Computed properties of MgGa2Te3Se (P1)

This crystal was modelled from MgGa2Te4 (I-4; itself a constructed crystal) by replacing 25% of the Te by Se in an ordered pattern.

How was it computed?
We optimised the atoms and lattice with plane-wave PBEsol in our DFT code. We then ran the hybrid HSE06 (VASP) on the result. For comparison we relaxed it with r2SCAN (our DFT code).

Computing times, on virtual CPUs of a shared AMD EPYC server
Method | k-points | One run
PBEsol (our DFT code) | 6×6×6 | 1.8 min on 1 CPU
r2SCAN (our DFT code) | 6×6×6 | 2 min on 1 CPU
MS1 (VASP) | 6×6×6 | not given
HSE06 (VASP) | 3×3×3 | not given
RS-DDH (VASP) | 3×3×3 | not given
One run is the wall time to compute the 7-atom cell from scratch, at fixed geometry with those k-points, plus any analysis of its bands, orbitals and charges, which differs between methods. One run of RS-DDH (VASP) leaves out the run for its permittivity.

Spin-orbit coupling is left out of the properties listed below, though the crystal holds Te.

What does the calculation predict?
Property | PBEsol | HSE06 | r2SCAN
Band gap (eV) | 1.49 | 2.26 | 2.00
Formation energy (eV/atom) | −0.511 | n/a | −0.675
Volume per atom (Å³) | 29.82 | n/a | 30.89
Mean static permittivity | 11.6 | n/a | n/a
Bulk modulus (GPa) | 30 | n/a | 31
Harmonic-mean hole mass (m_e) | n/a | n/a | 0.37

In PBEsol the gap is nearly direct; the valence edge is mainly Te p; the conduction edge is mainly Te p and Ga s.

What is known of its stability?
At 0 K, PBEsol finds no imaginary vibration at the zone centre. Its PBEsol energy of mixing from MgGa2Te4 and MgGa2Se4 in the I-4 structure is +7 meV/atom.

Where are the atoms?
The crystal is triclinic (P1). Its primitive cell in fractional coordinates:
a, b, c = 7.152, 7.084, 7.123 Å; α, β, γ = 129.34°, 130.3°, 72.85°
Mg 0.0167 0.989 0.9947
Ga 0.49 0.5101 0.9972
Ga 0.2564 0.7564 0.5205
Se 0.4018 0.8755 0.0079
Te 0.1017 0.1413 0.5191
Te 0.8664 0.3966 0.9825
Te 0.617 0.5811 0.4782

Mg has 1 Se at 2.59 and 3 Te at 2.80 Å; Ga has 1 Se at 2.44 to 2.45 and 3 Te at 2.62 to 2.63 Å.